Relaxed structures from a DFT study of an N vacancy near the interface of Si3N4 on the polar faces of Al0.25Ga0.75N

They can include metastable forms and reference structures, such as a clean host or a free molecule. Learned potentials proposed many of the starting structures, and made any amorphous part.

A reaction's end (Al20Ga55H22N145Si50, charge +2), relaxed in HSE06:
292
Lattice="11.4786 0 0 -0.4415 11.4701 0 -0.3003 -0.2072 23.7841" pbc="T T T"
H 7.291 10.356 0.013
N 10.193 1.213 0.475
N 0.013 6.642 0.508
N 9.181 4.417 0.675
N 6.103 5.032 0.723
N 6.991 1.997 0.802
N 3.836 2.724 0.802
N 0.73 3.535 0.823
N 5.255 8.09 0.846
N 2.128 8.948 0.801
N 10.561 9.694 0.826
N 4.306 11.096 0.763
N 8.301 7.386 0.916
N 1.634 0.444 0.965
N 7.47 10.444 1.002
Ga 8.746 2.504 1.23
N 3.083 5.839 1.223
Al 4.865 6.32 1.343
Ga 1.697 7.147 1.277
Ga 10.126 7.876 1.326
Al 9.248 10.988 1.309
Ga 6.536 0.292 1.413
Ga 3.369 0.901 1.424
Al 0.386 1.687 1.352
Ga 5.689 3.206 1.38
Ga 2.537 4.001 1.395
Ga 10.943 4.894 1.396
Ga 7.844 5.581 1.424
Al 0.83 10.221 1.413
Ga 6.996 8.66 1.53
Ga 3.909 9.358 1.478
Al 3.06 5.874 3.139
N 8.791 2.526 3.249
N 9.229 10.95 3.231
N 0.357 1.781 3.275
N 5.653 3.339 3.344
N 10.972 4.877 3.334
N 4.872 6.363 3.293
N 1.7 7.152 3.342
N 10.104 7.85 3.301
N 0.862 10.092 3.322
N 6.525 0.217 3.364
N 3.495 0.977 3.377
N 2.575 4.07 3.377
N 7.827 5.553 3.354
N 6.948 8.627 3.441
N 3.896 9.329 3.405
Ga 1.689 0.466 3.903
Ga 10.095 1.254 3.936
Ga 6.992 2.025 3.913
Ga 9.195 4.291 3.934
Ga 10.546 9.667 3.916
Ga 3.905 2.774 3.99
Ga 0.809 3.54 3.961
Al 6.085 5.067 3.954
Ga -0.039 6.636 4.044
Ga 8.322 7.349 3.958
Al 5.217 8.092 3.999
Al 2.141 8.877 3.982
Ga 7.453 10.449 3.96
Ga 4.345 11.16 4.025
H 2.967 5.604 5.124
N 6.096 5.046 5.845
N 1.698 0.461 5.883
N 10.092 1.225 5.891
N 6.973 1.96 5.891
N 3.883 2.753 5.934
N 0.783 3.537 5.923
N 9.236 4.29 5.891
N 8.339 7.35 5.898
N 5.187 8.116 5.882
N 2.169 8.864 5.888
N 10.542 9.654 5.871
N 7.42 10.454 5.913
N 4.368 11.128 5.976
N 2.974 5.807 6.111
Al 6.543 0.212 6.532
Ga 8.736 2.47 6.519
Ga 5.662 3.257 6.543
Ga 7.865 5.553 6.501
Ga 10.084 7.904 6.516
Ga 6.974 8.652 6.506
Al 3.912 9.375 6.529
Ga 9.199 10.917 6.548
Ga 3.458 0.954 6.572
Ga 0.377 1.701 6.568
Ga 2.549 3.954 6.642
Al 10.926 4.632 6.575
Ga 4.836 6.329 6.57
Al 1.777 7.178 6.558
Ga 0.828 10.162 6.557
N 6.534 0.209 8.432
N 10.988 4.783 8.416
N 7.817 5.543 8.427
N 1.705 7.094 8.396
N 10.109 7.89 8.441
N 6.942 8.618 8.442
N 3.918 9.317 8.412
N 3.422 0.992 8.528
N 0.41 1.693 8.528
N 8.753 2.494 8.452
N 5.624 3.278 8.495
N 4.825 6.31 8.502
N 0.843 10.186 8.517
N 9.209 10.902 8.491
N 2.6 3.979 8.554
Ga 9.175 4.299 9.049
Ga -0.055 6.594 9.049
Ga 8.303 7.348 9.019
Ga 10.079 1.222 9.124
Ga 6.974 1.989 9.107
Al 3.906 2.734 9.147
Al 6.104 5.019 9.08
Ga 3.02 5.801 9.126
Al 5.222 8.089 9.054
Ga 2.153 8.871 9.14
Ga 7.423 10.403 9.097
Ga 4.311 11.126 9.08
Al 1.716 0.447 9.184
Ga 0.834 3.488 9.188
Ga 10.559 9.691 9.202
N 8.344 7.372 10.918
N 5.21 8.079 10.929
N 3.907 2.749 11.03
N 9.194 4.305 10.956
N 6.128 4.988 10.961
N -0.023 6.628 10.954
N 4.263 11.037 11.011
N 1.68 0.441 11.094
N 10.063 1.284 11.056
N 7.037 1.973 11.066
N 2.961 5.834 11.052
N 2.177 8.798 11.085
N 7.428 10.402 11.05
N 0.81 3.483 11.155
N 10.554 9.743 11.205
Ga 6.463 0.16 11.606
Al 8.784 2.569 11.591
Ga 10.961 4.856 11.556
Ga 7.859 5.614 11.6
Ga 4.783 6.264 11.578
Ga 10.093 7.892 11.617
Ga 6.983 8.588 11.577
Al 3.927 9.258 11.626
Ga 3.469 0.949 11.731
Al 0.345 1.687 11.671
Ga 5.672 3.216 11.662
Al 1.665 7.063 11.693
Ga 2.606 4.044 11.808
Ga 9.124 11.018 11.775
Ga 0.939 10.108 11.887
H 0.222 1.47 13.243
H 3.671 1.094 13.305
N 6.098 0.025 13.434
N 8.945 2.94 13.39
N 10.794 5.192 13.468
N 8.078 5.761 13.503
N 5.011 6.095 13.465
N 9.986 7.806 13.5
N 6.976 8.266 13.455
N 1.385 7.15 13.554
N 4.054 8.681 13.562
N 5.576 3.131 13.747
N 2.952 4.275 13.67
N 9.026 -0.006 13.808
N 1.569 9.825 13.815
H -0.02 4.528 13.896
Si 9.15 4.558 13.946
H 6.545 3.388 13.966
Si 8.391 7.403 14.018
H 4.259 9.611 13.961
Si -0.22 6.835 14.126
Si 5.486 7.606 14.052
Si 4.551 4.646 14.231
H 0.454 2.64 14.32
Si 2.378 8.339 14.324
H 9.323 10.975 14.366
Si 5.625 1.349 14.477
Si 6.96 11.186 14.495
Si 8.849 1.72 14.576
N 0.556 3.387 15.014
Si 2.175 3.901 15.137
Si 0.899 10.603 15.113
N 7.274 1.381 15.162
N 1.532 0.804 15.382
N 10.675 10.651 15.531
N 9.203 4.309 15.61
N 3.374 2.743 15.715
N 8.461 7.85 15.719
N 4.666 0.474 15.777
N 10.107 1.835 15.773
N 5.686 7.65 15.76
N 6.587 10.173 15.79
N -0.389 6.786 15.873
Si 10.62 3.455 16.035
N 4.703 4.836 15.958
N 2.805 8.044 16.01
Si -0.091 0.806 16.139
Si 3.028 1.181 16.148
H 9.037 5.097 16.219
N 1.945 5.252 16.259
Si 7.032 8.585 16.295
N 1.282 10.019 16.747
Si 9.803 7.58 16.752
Si 4.37 7.93 16.75
Si 5.269 10.862 16.779
H 6.417 2.059 16.931
Si 4.535 3.346 16.851
Si 0.49 5.749 17.01
Si 3.437 5.396 17.061
Si -0.368 10.194 17.149
Si 2.508 9.163 17.447
N 4.24 9.575 17.381
N 11.07 4.214 17.476
N 5.69 2.359 17.586
H 6.807 6.048 17.695
N 2.589 1.356 17.792
N 10.298 8.911 17.792
N -0.144 0.309 17.862
N 9.4 6.429 17.946
N 6.847 0.117 18.032
N 4.048 6.705 17.956
N 7.079 8.766 18.009
N 3.496 4.01 18.07
H 2.016 0.625 18.185
N 0.602 6.745 18.444
H 8.761 2.143 18.496
Si 7.928 5.992 18.648
Si 7.368 10.357 18.731
Si 2.665 2.733 18.793
Si 10.066 3.89 18.91
Si 5.912 1.272 19.005
N 9.65 2.209 18.983
N 8.358 4.429 19.196
Si 10.565 6.516 19.227
N 2.109 8.848 19.186
Si 10.361 0.682 19.27
N 8.975 10.67 19.359
Si 10.107 9.298 19.488
Si 6.496 8.123 19.565
Si 4.271 6.283 19.669
N 4.98 -0.066 19.81
N 1.293 3.033 19.825
Si 1.604 7.268 19.78
N 10.932 4.983 19.944
N 3.795 2.301 19.99
N 5.427 4.91 20.034
N 2.562 5.864 20.134
N 7.491 6.859 20.1
N 4.891 7.926 20.125
N 6.389 2.481 20.224
N 9.893 7.775 20.175
N 6.637 9.751 20.171
Si 7.105 4.045 20.277
N 2.135 0.318 20.36
N -0.028 9.886 20.447
Si 1.714 10.063 20.422
Si 1.132 4.664 20.459
Si 3.768 0.733 20.64
Si 4.889 3.369 20.595
Si 4.781 9.737 20.647
Si 1.125 1.599 20.897
N 10.986 0.936 20.999
H -0.386 10.698 20.962
Si 8.679 7.376 21.311
H 0.152 8.232 21.347
N 0.694 7.368 21.402
N 3.137 9.885 21.524
Si 7.26 10.084 21.765
N 8.373 0.27 22.022
N 7.352 4.313 22.021
N 0.781 4.836 22.189
N 9.531 6.026 22.206
N 8.19 8.732 22.191
H 7.562 0.828 22.305
N 4.069 0.941 22.321
N 4.5 3.654 22.257
N 5.53 10.143 22.259
Si 9.808 1.251 22.356
N 1.658 2.299 22.394
N 10.102 3.034 22.377
H 5.458 6.145 22.381
Si -0.191 6.238 22.448
Si 8.956 4.405 22.674
Si 5.777 4.747 22.743
Si 4.052 10.832 22.789
Si 3.421 2.41 22.858
Si 0.35 3.349 22.87
H 5.012 8.01 23.618
H 1.902 8.771 23.564
H 10.207 9.464 23.587
H 7.955 7.357 23.689
